Relaxed structures from a DFT study of CH3CH2CH3 adsorbed on Ru(10-15)

They can include metastable forms and reference structures, such as a clean host or a free molecule. Learned potentials proposed many of the starting structures, and made any amorphous part.

A slab (C3H8Ru80), relaxed in rev-vdW-DF2 with the first 40 atoms held:
91
Lattice="12.5651 0 0 -1.1695 10.7792 0 0 0 25" pbc="T T F"
Ru 6.883 0.747 6
Ru 6.591 3.442 6
Ru 6.299 6.136 6
Ru 6.006 8.831 6
Ru 0.308 0.034 6.134
Ru 0.016 2.728 6.134
Ru -0.276 5.423 6.134
Ru -0.569 8.118 6.134
Ru 4.544 1.856 6.803
Ru 4.252 4.551 6.803
Ru 3.96 7.246 6.803
Ru 3.667 9.941 6.803
Ru 10.535 1.143 6.937
Ru 10.242 3.838 6.937
Ru 9.95 6.533 6.937
Ru 9.657 9.227 6.937
Ru 2.498 0.271 7.607
Ru 2.205 2.966 7.607
Ru 1.913 5.661 7.607
Ru 1.621 8.355 7.607
Ru 8.196 2.252 7.741
Ru 7.903 4.947 7.741
Ru 7.611 7.642 7.741
Ru 7.318 10.337 7.741
Ru 0.159 1.381 8.411
Ru -0.134 4.075 8.411
Ru -0.426 6.77 8.411
Ru -0.718 9.465 8.411
Ru 6.149 0.667 8.544
Ru 5.857 3.362 8.544
Ru 5.564 6.057 8.544
Ru 5.272 8.752 8.544
Ru 10.385 2.49 9.214
Ru 10.092 5.185 9.214
Ru 9.8 7.88 9.214
Ru 9.508 10.574 9.214
Ru 3.81 1.777 9.348
Ru 3.518 4.471 9.348
Ru 3.225 7.166 9.348
Ru 2.933 9.861 9.348
Ru 8.343 0.906 10.014
Ru 8.054 3.601 10.011
Ru 7.765 6.296 10.007
Ru 7.469 8.99 10.011
Ru 1.767 0.191 10.111
Ru 1.474 2.888 10.112
Ru 1.181 5.581 10.112
Ru 0.89 8.274 10.112
Ru 6.004 2.014 10.796
Ru 5.707 4.709 10.791
Ru 5.415 7.406 10.791
Ru 5.126 10.101 10.796
Ru 11.965 1.298 10.935
Ru 11.674 3.994 10.935
Ru 11.383 6.689 10.934
Ru 11.09 9.383 10.935
Ru 3.927 0.426 11.639
Ru 3.634 3.119 11.644
Ru 3.048 8.512 11.644
Ru 9.626 2.407 11.745
Ru 9.336 5.102 11.744
Ru 3.336 5.815 11.65
Ru 9.043 7.799 11.744
Ru 8.748 10.493 11.745
Ru 1.578 1.532 12.32
Ru 1.285 4.227 12.323
Ru 0.993 6.924 12.323
Ru 0.702 9.619 12.32
Ru 7.551 0.82 12.471
Ru 7.255 3.517 12.469
Ru 6.965 6.21 12.466
Ru 6.67 8.902 12.469
Ru 11.889 2.653 13.081
Ru 11.592 5.348 13.08
Ru 11.304 8.044 13.08
Ru 11.015 10.739 13.08
Ru 5.027 4.654 13.221
Ru 4.739 7.312 13.221
Ru 5.309 1.957 13.254
Ru 4.436 10.007 13.254
H 3.928 1.757 15.112
H 3.038 9.909 15.109
H 5.742 1.963 15.381
H 4.855 10.086 15.381
C 4.744 1.798 15.867
C 3.843 10.038 15.866
H 4.563 2.695 16.476
H 3.852 9.122 16.473
C 4.776 0.517 16.697
H 3.819 0.416 17.235
H 5.561 0.6 17.466

A slab (C3H8Ru80), relaxed in rev-vdW-DF2 with the first 40 atoms held:
91
Lattice="12.5651 0 0 -1.1695 10.7792 0 0 0 25" pbc="T T F"
Ru 6.883 0.747 6
Ru 6.591 3.442 6
Ru 6.299 6.136 6
Ru 6.006 8.831 6
Ru 0.308 0.034 6.134
Ru 0.016 2.728 6.134
Ru -0.276 5.423 6.134
Ru -0.569 8.118 6.134
Ru 4.544 1.856 6.803
Ru 4.252 4.551 6.803
Ru 3.96 7.246 6.803
Ru 3.667 9.941 6.803
Ru 10.535 1.143 6.937
Ru 10.242 3.838 6.937
Ru 9.95 6.533 6.937
Ru 9.657 9.227 6.937
Ru 2.498 0.271 7.607
Ru 2.205 2.966 7.607
Ru 1.913 5.661 7.607
Ru 1.621 8.355 7.607
Ru 8.196 2.252 7.741
Ru 7.903 4.947 7.741
Ru 7.611 7.642 7.741
Ru 7.318 10.337 7.741
Ru 0.159 1.381 8.411
Ru -0.134 4.075 8.411
Ru -0.426 6.77 8.411
Ru -0.718 9.465 8.411
Ru 6.149 0.667 8.544
Ru 5.857 3.362 8.544
Ru 5.564 6.057 8.544
Ru 5.272 8.752 8.544
Ru 10.385 2.49 9.214
Ru 10.092 5.185 9.214
Ru 9.8 7.88 9.214
Ru 9.508 10.574 9.214
Ru 3.81 1.777 9.348
Ru 3.518 4.471 9.348
Ru 3.225 7.166 9.348
Ru 2.933 9.861 9.348
Ru 8.347 0.906 10.007
Ru 8.055 3.602 10.007
Ru 7.763 6.296 10.008
Ru 7.47 8.989 10.007
Ru 1.766 0.193 10.116
Ru 1.474 2.883 10.116
Ru 1.184 5.579 10.113
Ru 0.891 8.278 10.113
Ru 6.001 2.015 10.794
Ru 5.71 4.71 10.794
Ru 5.419 7.405 10.794
Ru 5.125 10.1 10.794
Ru 11.984 1.301 10.947
Ru 11.682 3.994 10.939
Ru 11.382 6.688 10.937
Ru 11.098 9.384 10.938
Ru 3.926 0.426 11.648
Ru 3.634 3.121 11.648
Ru 3.343 5.817 11.646
Ru 3.051 8.51 11.646
Ru 9.623 2.406 11.726
Ru 9.336 5.101 11.74
Ru 9.043 7.8 11.741
Ru 8.746 10.493 11.726
Ru 1.59 1.534 12.328
Ru 1.29 4.231 12.322
Ru 1.001 6.924 12.318
Ru 0.706 9.615 12.323
Ru 7.551 0.821 12.47
Ru 7.259 3.514 12.47
Ru 6.966 6.21 12.47
Ru 6.675 8.907 12.47
Ru 11.886 2.669 13.106
Ru 11.6 5.371 13.078
Ru 11.311 8.022 13.078
Ru 11.011 10.723 13.105
Ru 5.324 1.942 13.23
Ru 5.03 4.636 13.23
Ru 4.738 7.331 13.23
Ru 4.447 10.026 13.23
H 10.493 2.477 14.871
H 9.593 10.631 14.864
H 0.027 0.029 15.175
H -0.242 2.667 15.174
C 11.306 2.513 15.635
C 10.394 10.755 15.631
H 11.124 3.414 16.236
H 10.392 9.834 16.23
C 11.315 1.231 16.465
H 10.346 1.132 16.982
H 12.085 1.308 17.249

A slab (C3H8Ru80), relaxed in rev-vdW-DF2 with the first 40 atoms held:
91
Lattice="12.5651 0 0 -1.1695 10.7792 0 0 0 25" pbc="T T F"
Ru 6.883 0.747 6
Ru 6.591 3.442 6
Ru 6.299 6.136 6
Ru 6.006 8.831 6
Ru 0.308 0.034 6.134
Ru 0.016 2.728 6.134
Ru -0.276 5.423 6.134
Ru -0.569 8.118 6.134
Ru 4.544 1.856 6.803
Ru 4.252 4.551 6.803
Ru 3.96 7.246 6.803
Ru 3.667 9.941 6.803
Ru 10.535 1.143 6.937
Ru 10.242 3.838 6.937
Ru 9.95 6.533 6.937
Ru 9.657 9.227 6.937
Ru 2.498 0.271 7.607
Ru 2.205 2.966 7.607
Ru 1.913 5.661 7.607
Ru 1.621 8.355 7.607
Ru 8.196 2.252 7.741
Ru 7.903 4.947 7.741
Ru 7.611 7.642 7.741
Ru 7.318 10.337 7.741
Ru 0.159 1.381 8.411
Ru -0.134 4.075 8.411
Ru -0.426 6.77 8.411
Ru -0.718 9.465 8.411
Ru 6.149 0.667 8.544
Ru 5.857 3.362 8.544
Ru 5.564 6.057 8.544
Ru 5.272 8.752 8.544
Ru 10.385 2.49 9.214
Ru 10.092 5.185 9.214
Ru 9.8 7.88 9.214
Ru 9.508 10.574 9.214
Ru 3.81 1.777 9.348
Ru 3.518 4.471 9.348
Ru 3.225 7.166 9.348
Ru 2.933 9.861 9.348
Ru 8.343 0.906 10.014
Ru 8.054 3.601 10.011
Ru 7.765 6.296 10.007
Ru 7.469 8.99 10.011
Ru 1.767 0.191 10.111
Ru 1.475 2.888 10.112
Ru 1.181 5.581 10.112
Ru 0.89 8.274 10.112
Ru 6.003 2.014 10.796
Ru 5.708 4.709 10.791
Ru 5.415 7.405 10.791
Ru 5.125 10.101 10.796
Ru 11.965 1.298 10.935
Ru 11.674 3.994 10.935
Ru 11.383 6.689 10.935
Ru 11.09 9.383 10.935
Ru 3.927 0.426 11.638
Ru 3.634 3.119 11.644
Ru 3.048 8.512 11.643
Ru 9.626 2.407 11.745
Ru 9.337 5.103 11.744
Ru 3.336 5.815 11.65
Ru 9.043 7.799 11.744
Ru 8.748 10.493 11.745
Ru 1.578 1.532 12.32
Ru 1.285 4.227 12.323
Ru 0.993 6.924 12.323
Ru 0.702 9.619 12.32
Ru 7.55 0.82 12.471
Ru 7.254 3.517 12.469
Ru 6.965 6.21 12.466
Ru 6.67 8.902 12.469
Ru 11.889 2.653 13.081
Ru 11.593 5.348 13.081
Ru 11.304 8.044 13.08
Ru 11.015 10.739 13.08
Ru 5.027 4.655 13.222
Ru 4.739 7.312 13.222
Ru 5.311 1.958 13.254
Ru 4.437 10.008 13.254
H 3.881 1.764 15.049
H 2.981 9.905 15.041
H 5.681 1.948 15.411
H 4.781 10.079 15.412
C 4.658 1.791 15.845
C 3.746 10.03 15.842
H 4.453 2.686 16.45
H 3.719 9.11 16.443
C 4.632 0.504 16.666
H 3.642 0.403 17.141
H 5.367 0.577 17.483

A slab (C3H8Ru80), relaxed in rev-vdW-DF2 with the first 40 atoms held:
91
Lattice="12.5651 0 0 -1.1695 10.7792 0 0 0 25" pbc="T T F"
Ru 6.883 0.747 6
Ru 6.591 3.442 6
Ru 6.299 6.136 6
Ru 6.006 8.831 6
Ru 0.308 0.034 6.134
Ru 0.016 2.728 6.134
Ru -0.276 5.423 6.134
Ru -0.569 8.118 6.134
Ru 4.544 1.856 6.803
Ru 4.252 4.551 6.803
Ru 3.96 7.246 6.803
Ru 3.667 9.941 6.803
Ru 10.535 1.143 6.937
Ru 10.242 3.838 6.937
Ru 9.95 6.533 6.937
Ru 9.657 9.227 6.937
Ru 2.498 0.271 7.607
Ru 2.205 2.966 7.607
Ru 1.913 5.661 7.607
Ru 1.621 8.355 7.607
Ru 8.196 2.252 7.741
Ru 7.903 4.947 7.741
Ru 7.611 7.642 7.741
Ru 7.318 10.337 7.741
Ru 0.159 1.381 8.411
Ru -0.134 4.075 8.411
Ru -0.426 6.77 8.411
Ru -0.718 9.465 8.411
Ru 6.149 0.667 8.544
Ru 5.857 3.362 8.544
Ru 5.564 6.057 8.544
Ru 5.272 8.752 8.544
Ru 10.385 2.49 9.214
Ru 10.092 5.185 9.214
Ru 9.8 7.88 9.214
Ru 9.508 10.574 9.214
Ru 3.81 1.777 9.348
Ru 3.518 4.471 9.348
Ru 3.225 7.166 9.348
Ru 2.933 9.861 9.348
Ru 8.343 0.906 10.014
Ru 8.054 3.601 10.011
Ru 7.765 6.296 10.007
Ru 7.469 8.99 10.011
Ru 1.767 0.191 10.111
Ru 1.474 2.888 10.112
Ru 1.181 5.581 10.112
Ru 0.89 8.274 10.111
Ru 6.002 2.014 10.797
Ru 5.707 4.709 10.791
Ru 5.415 7.405 10.791
Ru 5.124 10.101 10.797
Ru 11.964 1.298 10.935
Ru 11.674 3.994 10.935
Ru 11.382 6.689 10.935
Ru 11.089 9.383 10.935
Ru 3.927 0.426 11.637
Ru 3.634 3.119 11.643
Ru 3.048 8.512 11.643
Ru 9.626 2.407 11.745
Ru 9.337 5.103 11.744
Ru 3.336 5.815 11.65
Ru 9.044 7.798 11.744
Ru 8.748 10.493 11.744
Ru 1.576 1.532 12.319
Ru 1.285 4.227 12.323
Ru 0.993 6.924 12.323
Ru 0.7 9.619 12.319
Ru 7.547 0.82 12.472
Ru 7.253 3.516 12.47
Ru 6.965 6.21 12.466
Ru 6.668 8.903 12.47
Ru 11.889 2.653 13.081
Ru 11.593 5.348 13.081
Ru 11.304 8.045 13.081
Ru 11.016 10.739 13.081
Ru 5.028 4.654 13.222
Ru 4.74 7.312 13.222
Ru 5.313 1.958 13.255
Ru 4.439 10.008 13.255
H 3.785 1.754 14.934
H 2.895 9.886 14.93
H 5.546 1.931 15.459
H 4.653 10.074 15.458
C 4.49 1.772 15.798
C 3.586 10.012 15.796
H 4.228 2.661 16.389
H 3.511 9.086 16.384
C 4.385 0.476 16.599
H 3.351 0.368 16.967
H 5.031 0.543 17.489

A slab (C3H8Ru80), relaxed in rev-vdW-DF2 with the first 40 atoms held:
91
Lattice="12.5651 0 0 -1.1695 10.7792 0 0 0 25" pbc="T T F"
Ru 6.883 0.747 6
Ru 6.591 3.442 6
Ru 6.299 6.136 6
Ru 6.006 8.831 6
Ru 0.308 0.034 6.134
Ru 0.016 2.728 6.134
Ru -0.276 5.423 6.134
Ru -0.569 8.118 6.134
Ru 4.544 1.856 6.803
Ru 4.252 4.551 6.803
Ru 3.96 7.246 6.803
Ru 3.667 9.941 6.803
Ru 10.535 1.143 6.937
Ru 10.242 3.838 6.937
Ru 9.95 6.533 6.937
Ru 9.657 9.227 6.937
Ru 2.498 0.271 7.607
Ru 2.205 2.966 7.607
Ru 1.913 5.661 7.607
Ru 1.621 8.355 7.607
Ru 8.196 2.252 7.741
Ru 7.903 4.947 7.741
Ru 7.611 7.642 7.741
Ru 7.318 10.337 7.741
Ru 0.159 1.381 8.411
Ru -0.134 4.075 8.411
Ru -0.426 6.77 8.411
Ru -0.718 9.465 8.411
Ru 6.149 0.667 8.544
Ru 5.857 3.362 8.544
Ru 5.564 6.057 8.544
Ru 5.272 8.752 8.544
Ru 10.385 2.49 9.214
Ru 10.092 5.185 9.214
Ru 9.8 7.88 9.214
Ru 9.508 10.574 9.214
Ru 3.81 1.777 9.348
Ru 3.518 4.471 9.348
Ru 3.225 7.166 9.348
Ru 2.933 9.861 9.348
Ru 8.346 0.906 10.011
Ru 8.055 3.6 10.01
Ru 7.764 6.296 10.008
Ru 7.471 8.991 10.009
Ru 1.768 0.191 10.112
Ru 1.475 2.887 10.113
Ru 1.182 5.581 10.112
Ru 0.89 8.275 10.112
Ru 6.003 2.015 10.797
Ru 5.708 4.71 10.793
Ru 5.416 7.405 10.794
Ru 5.122 10.1 10.796
Ru 11.966 1.299 10.936
Ru 11.674 3.993 10.935
Ru 11.382 6.689 10.935
Ru 11.089 9.383 10.935
Ru 3.927 0.426 11.641
Ru 3.633 3.12 11.645
Ru 3.339 5.815 11.649
Ru 3.048 8.512 11.646
Ru 9.628 2.408 11.743
Ru 9.336 5.102 11.744
Ru 9.043 7.798 11.743
Ru 8.75 10.493 11.743
Ru 1.58 1.534 12.322
Ru 1.286 4.228 12.323
Ru 0.995 6.923 12.322
Ru 0.7 9.616 12.32
Ru 7.549 0.819 12.471
Ru 7.257 3.518 12.469
Ru 6.965 6.211 12.468
Ru 6.672 8.903 12.469
Ru 11.89 2.654 13.081
Ru 11.595 5.349 13.081
Ru 11.304 8.044 13.081
Ru 11.013 10.737 13.081
Ru 5.32 1.947 13.242
Ru 5.028 4.646 13.227
Ru 4.738 7.326 13.228
Ru 4.444 10.016 13.237
H 2.625 0.799 15.054
H 3.3 9.862 15.201
H 5.09 1.539 15.322
H 3.879 2.76 15.899
C 3.2 0.675 15.99
H 1.812 9.276 15.958
C 4.276 1.75 16.073
C 2.594 10.043 16.051
H 2.48 0.822 16.814
H 4.807 1.743 17.038
H 3.166 9.861 16.974
